Relaxed structures: Fm-3m SrS(100) on Pm-3m BaZrO3(100)

5 cells of SrS(100) on 5 of BaZrO3(100), with [03-1] along [012]; the film is strained by −1.5% and −1.5% in the plane and +0.7% along its normal. The learned potential PET-MAD placed the film on the substrate, for up to three pairs of terminations. DFT then relaxed up to 6 Å on each side of the interface, with the rest of the substrate held and the rest of the film rigid, and the same atoms of each slab alone.

The interface (25 Ba, 75 O, 30 S, 30 Sr and 25 Zr atoms), relaxed in r2SCAN+rVV10:
185
Lattice="4.1947 8.3894 0 -8.3894 4.1947 0 0 0 50.4" pbc="T T F"
O -2.106 2.092 6.801
O -6.301 6.287 6.801
O -2.106 6.287 6.801
O 2.089 6.287 6.801
O -2.106 10.481 6.801
Ba -8.383 4.197 6.951
Ba -4.188 4.197 6.951
Ba 0.007 4.197 6.951
Ba -4.188 8.392 6.951
Ba 0.007 8.392 6.951
Zr -2.097 2.097 8.842
Zr -6.291 6.291 8.842
Zr -2.097 6.291 8.842
Zr 2.098 6.291 8.842
Zr -2.097 10.486 8.842
O -0.001 2.091 8.868
O -6.294 4.192 8.868
O -2.1 4.192 8.868
O 2.095 4.192 8.868
O -4.196 6.285 8.868
O -0.001 6.285 8.868
O -2.1 8.387 8.868
O 2.095 8.387 8.868
O -4.196 10.48 8.868
O -0.001 10.48 8.868
Ba 0 -0.001 11.016
O -2.098 2.096 10.993
Ba -4.195 4.194 11.016
Ba 0 4.194 11.016
O -6.293 6.29 10.993
O -2.098 6.29 10.993
O 2.097 6.29 10.993
Ba -4.194 8.389 11.016
Ba 0 8.389 11.016
O -2.098 10.485 10.993
O -4.195 2.097 13.083
Zr -2.097 2.097 13.083
O 0 2.097 13.083
O -6.292 4.195 13.083
O -2.097 4.195 13.083
O 2.097 4.195 13.083
Zr -6.292 6.292 13.083
O -4.195 6.292 13.083
Zr -2.097 6.292 13.083
O 0 6.292 13.083
Zr 2.097 6.292 13.083
O -2.097 8.389 13.083
O 2.097 8.389 13.083
O -4.195 10.487 13.083
Zr -2.097 10.487 13.083
Ba 0 0 15.18
O -2.097 2.097 15.18
Ba -4.195 4.195 15.18
Ba 0 4.195 15.18
O -6.292 6.292 15.18
O -2.097 6.292 15.18
O 2.097 6.292 15.18
Ba -4.195 8.389 15.18
Ba 0 8.389 15.18
O -2.097 10.487 15.18
O -4.195 2.097 17.277
Zr -2.097 2.097 17.277
O 0 2.097 17.277
O -6.292 4.195 17.277
O -2.097 4.195 17.277
O 2.097 4.195 17.277
Zr -6.292 6.292 17.277
O -4.195 6.292 17.277
Zr -2.097 6.292 17.277
O 0 6.292 17.277
Zr 2.097 6.292 17.277
O -2.097 8.389 17.277
O 2.097 8.389 17.277
O -4.195 10.487 17.277
Zr -2.097 10.487 17.277
Ba 0 0 19.375
O -2.097 2.097 19.375
Ba -4.195 4.195 19.375
Ba 0 4.195 19.375
O -6.292 6.292 19.375
O -2.097 6.292 19.375
O 2.097 6.292 19.375
Ba -4.195 8.389 19.375
Ba 0 8.389 19.375
O -2.097 10.487 19.375
Zr -2.098 2.098 21.405
O 0.014 2.09 21.444
O 2.09 4.197 21.431
O -4.197 6.283 21.427
O -2.087 8.389 21.423
O 2.086 8.376 21.445
O -4.194 10.496 21.427
O -4.208 2.109 21.455
O -6.294 4.195 21.533
O -2.089 4.208 21.454
Zr -6.288 6.309 21.467
Zr -2.114 6.298 21.467
O 0 6.29 21.533
Zr 2.114 6.288 21.468
Zr -2.104 10.47 21.468
O -2.079 2.08 23.429
Ba -4.24 4.25 23.594
Ba 0.056 4.236 23.599
O 2.216 6.195 23.624
O -6.193 6.409 23.623
O -2.218 6.405 23.617
Ba -0.049 8.346 23.597
O -2.209 10.365 23.619
Ba -4.156 12.534 23.602
Ba -4.199 8.391 23.795
O -4.165 2.105 25.313
Zr -2.1 2.102 25.331
O -0.033 2.097 25.347
O -2.096 4.167 25.311
O 2.092 8.424 25.349
O -6.291 4.193 25.525
O 0 6.292 25.525
Zr -2.097 6.189 25.634
Zr -6.396 6.288 25.644
Zr 2.096 6.398 25.647
Zr -1.992 10.485 25.637
O 2.006 4.221 25.884
O -4.22 6.193 25.879
O -1.999 8.36 25.877
O -4.165 10.579 25.881
Sr 1.305 4.515 28.436
S -1.661 5.066 28.405
Sr -4.521 5.458 28.427
S -7.471 5.848 28.417
S 1.691 7.463 28.418
Sr -1.27 8.026 28.427
S -0.879 10.886 28.405
Sr -3.837 11.273 28.436
Sr -2.073 2.066 28.726
S -4.176 8.366 28.72
S -2.079 2.073 31.521
S 1.245 4.572 31.516
Sr -1.657 5.059 31.502
S -4.578 5.398 31.514
Sr -7.482 5.845 31.506
Sr 1.691 7.476 31.507
S -1.21 7.965 31.512
Sr -4.177 8.365 31.545
Sr -0.871 10.886 31.502
S -3.776 11.333 31.515
Sr -2.08 2.073 34.536
Sr 1.276 4.59 34.536
S -1.661 5.01 34.536
Sr -4.597 5.429 34.536
S -7.533 5.848 34.536
S 1.695 7.526 34.536
Sr -1.241 7.946 34.536
S -4.177 8.365 34.536
S -0.822 10.882 34.536
Sr -3.758 11.302 34.536
S -2.08 2.073 37.57
S 1.276 4.59 37.57
Sr -1.661 5.01 37.57
S -4.597 5.429 37.57
Sr -7.533 5.848 37.57
Sr 1.695 7.526 37.57
S -1.241 7.946 37.57
Sr -4.177 8.365 37.57
Sr -0.822 10.882 37.57
S -3.758 11.302 37.57
Sr -2.075 2.075 40.606
Sr 1.281 4.592 40.606
S -1.655 5.013 40.589
Sr -4.592 5.431 40.606
S -7.528 5.852 40.589
S 1.7 7.529 40.589
Sr -1.236 7.947 40.606
S -4.172 8.368 40.589
S -0.817 10.885 40.589
Sr -3.753 11.303 40.606
S -2.074 2.075 43.608
S 1.282 4.592 43.608
Sr -1.655 5.01 43.563
S -4.591 5.431 43.608
Sr -7.528 5.848 43.563
Sr 1.701 7.526 43.563
S -1.235 7.947 43.608
Sr -4.172 8.365 43.563
Sr -0.816 10.882 43.563
S -3.752 11.303 43.608

The strained slab of Fm-3m SrS(100) alone (30 S and 30 Sr atoms), relaxed in r2SCAN+rVV10:
60
Lattice="4.1947 8.3894 0 -8.3894 4.1947 0 0 0 28.8" pbc="T T F"
S -1.66 5.009 6.845
S -7.532 5.849 6.845
S 1.697 7.526 6.845
S -4.177 8.365 6.842
S -0.821 10.882 6.845
Sr -2.079 2.072 6.894
Sr 1.276 4.589 6.889
Sr -4.596 5.428 6.889
Sr -1.24 7.944 6.889
Sr -3.757 11.301 6.889
Sr -1.662 5.01 9.848
Sr -7.534 5.848 9.848
Sr 1.693 7.525 9.848
Sr -4.179 8.365 9.847
Sr -0.824 10.882 9.848
S -2.083 2.074 9.867
S 1.273 4.591 9.866
S -4.599 5.43 9.866
S -1.244 7.947 9.866
S -3.761 11.303 9.866
Sr -2.084 2.073 12.886
Sr 1.271 4.59 12.886
S -1.665 5.009 12.886
Sr -4.601 5.429 12.886
S -7.538 5.848 12.886
S 1.691 7.526 12.886
Sr -1.245 7.946 12.886
S -4.182 8.365 12.886
S -0.826 10.882 12.886
Sr -3.762 11.302 12.886
S -2.084 2.073 15.92
S 1.271 4.59 15.92
Sr -1.665 5.009 15.92
S -4.601 5.429 15.92
Sr -7.538 5.848 15.92
Sr 1.691 7.526 15.92
S -1.245 7.946 15.92
Sr -4.182 8.365 15.92
Sr -0.826 10.882 15.92
S -3.762 11.302 15.92
S -1.66 5.013 18.939
S -7.532 5.851 18.939
S 1.696 7.529 18.939
S -4.176 8.368 18.939
S -0.821 10.885 18.939
Sr -2.079 2.075 18.956
Sr 1.277 4.592 18.956
Sr -4.596 5.431 18.956
Sr -1.24 7.947 18.956
Sr -3.757 11.303 18.956
Sr -1.659 5.009 21.913
Sr -7.532 5.848 21.913
Sr 1.697 7.526 21.913
Sr -4.176 8.365 21.913
Sr -0.82 10.882 21.913
S -2.078 2.075 21.958
S 1.277 4.591 21.958
S -4.595 5.43 21.958
S -1.239 7.947 21.958
S -3.756 11.303 21.958

The interface (25 Ba, 75 O, 30 S, 30 Sr and 25 Zr atoms), relaxed in r2SCAN+rVV10:
185
Lattice="4.1947 8.3894 0 -8.3894 4.1947 0 0 0 50.4" pbc="T T F"
Zr -2.099 2.093 6.795
O 0.002 2.095 6.767
O -6.289 4.192 6.768
O -2.094 4.192 6.768
Zr -6.294 6.288 6.795
O -4.192 6.289 6.767
Zr -2.099 6.288 6.795
O 0.002 6.289 6.767
Zr 2.096 6.288 6.795
O -6.289 8.387 6.768
O -2.094 8.387 6.768
O 2.101 8.387 6.768
O -4.192 10.484 6.767
Zr -2.099 10.483 6.795
O 0.002 10.484 6.767
Ba -4.197 4.192 8.702
Ba -0.002 4.192 8.702
Ba -4.197 8.387 8.702
Ba -0.002 8.387 8.702
Ba 4.193 8.387 8.702
O -2.095 2.096 8.777
O -6.29 6.29 8.777
O -2.095 6.29 8.777
O 2.1 6.291 8.777
O -2.095 10.485 8.777
Zr -2.1 2.096 10.897
O 0.001 2.095 10.888
O -6.289 4.194 10.889
O -2.094 4.194 10.889
Zr -6.294 6.291 10.897
O -4.193 6.289 10.888
Zr -2.1 6.291 10.897
O 0.001 6.289 10.888
Zr 2.095 6.291 10.897
O -6.289 8.388 10.889
O -2.094 8.388 10.889
O 2.1 8.388 10.889
O -4.193 10.484 10.888
Zr -2.1 10.486 10.897
O 0.001 10.484 10.888
Ba 0 0 12.972
O -2.097 2.097 12.972
Ba -4.195 4.195 12.972
Ba 0 4.195 12.972
O -6.292 6.292 12.972
O -2.097 6.292 12.972
O 2.097 6.292 12.972
Ba -4.195 8.389 12.972
Ba 0 8.389 12.972
O -2.097 10.487 12.972
O -4.195 2.097 15.07
Zr -2.097 2.097 15.07
O 0 2.097 15.07
O -6.292 4.195 15.07
O -2.097 4.195 15.07
O 2.097 4.195 15.07
Zr -6.292 6.292 15.07
O -4.195 6.292 15.07
Zr -2.097 6.292 15.07
O 0 6.292 15.07
Zr 2.097 6.292 15.07
O -2.097 8.389 15.07
O 2.097 8.389 15.07
O -4.195 10.487 15.07
Zr -2.097 10.487 15.07
Ba 0 0 17.167
O -2.097 2.097 17.167
Ba -4.195 4.195 17.167
Ba 0 4.195 17.167
O -6.292 6.292 17.167
O -2.097 6.292 17.167
O 2.097 6.292 17.167
Ba -4.195 8.389 17.167
Ba 0 8.389 17.167
O -2.097 10.487 17.167
O -4.195 2.097 19.264
Zr -2.097 2.097 19.264
O 0 2.097 19.264
O -6.292 4.195 19.264
O -2.097 4.195 19.264
O 2.097 4.195 19.264
Zr -6.292 6.292 19.264
O -4.195 6.292 19.264
Zr -2.097 6.292 19.264
O 0 6.292 19.264
Zr 2.097 6.292 19.264
O -2.097 8.389 19.264
O 2.097 8.389 19.264
O -4.195 10.487 19.264
Zr -2.097 10.487 19.264
Ba -0.013 0.012 21.336
O -2.067 2.01 21.343
Ba -4.192 4.208 21.322
Ba 0.004 4.19 21.316
O -2.112 6.351 21.3
Ba -4.191 8.377 21.33
Ba 0.004 8.385 21.319
O -6.324 6.267 21.367
O 2.151 6.34 21.381
O -2.15 10.501 21.401
O -2.054 4.183 23.173
O -4.198 6.253 23.341
O -0.007 6.363 23.325
O 2.103 4.216 23.429
Zr -2.097 6.256 23.433
O -0.009 10.459 23.422
Zr -2.096 2.142 23.49
Zr -6.272 6.311 23.523
Zr 2.048 6.288 23.521
O -2.16 8.38 23.484
Zr -2.081 10.466 23.526
O 0.02 2.061 23.556
O -6.327 4.179 23.619
O 2.142 8.407 23.587
O -4.21 10.507 23.669
Ba -0.028 4.159 25.402
Ba -4.231 4.253 25.405
O -2.119 5.993 25.404
Ba 4.158 8.324 25.371
Ba -4.131 8.386 25.385
Ba 0.027 8.406 25.366
O -2.147 2.435 25.493
O 1.763 6.313 25.599
O -6.042 6.47 25.553
O -1.963 10.302 25.648
Sr -1.701 9.87 28.274
Sr 0.968 6.419 28.365
S -5.421 4.336 28.546
S -2.089 6.915 28.49
S 1.289 9.322 28.498
S -4.555 10.222 28.471
S 0.419 3.494 28.577
Sr -2.456 3.894 28.565
Sr -5.075 7.195 28.579
Sr 0.015 0.59 28.834
S -2.484 3.913 31.526
S 0.886 6.432 31.502
Sr -2.05 6.884 31.477
S -5.021 7.254 31.535
Sr 1.228 9.355 31.529
S -1.666 9.808 31.522
Sr -4.579 10.181 31.532
S 0.019 0.569 31.628
Sr 0.444 3.539 31.588
Sr -5.406 4.311 31.572
Sr 0.025 0.561 34.566
S 0.444 3.498 34.566
Sr -2.492 3.917 34.566
S -5.428 4.337 34.566
Sr 0.864 6.434 34.566
S -2.073 6.853 34.566
Sr -5.009 7.273 34.566
S 1.283 9.37 34.566
Sr -1.653 9.79 34.566
S -4.589 10.209 34.566
S 0.025 0.561 37.601
Sr 0.444 3.498 37.601
S -2.492 3.917 37.601
Sr -5.428 4.337 37.601
S 0.864 6.434 37.601
Sr -2.073 6.853 37.601
S -5.009 7.273 37.601
Sr 1.283 9.37 37.601
S -1.653 9.79 37.601
Sr -4.589 10.209 37.601
Sr 0.03 0.563 40.636
S 0.449 3.501 40.619
Sr -2.487 3.919 40.636
S -5.423 4.34 40.619
Sr 0.869 6.436 40.636
S -2.067 6.857 40.619
Sr -5.004 7.275 40.636
S 1.288 9.373 40.619
Sr -1.648 9.791 40.636
S -4.584 10.212 40.619
S 0.031 0.563 43.638
Sr 0.45 3.498 43.594
S -2.486 3.919 43.638
Sr -5.423 4.337 43.594
S 0.87 6.436 43.638
Sr -2.067 6.854 43.594
S -5.003 7.274 43.638
Sr 1.289 9.37 43.594
S -1.647 9.791 43.638
Sr -4.584 10.209 43.594
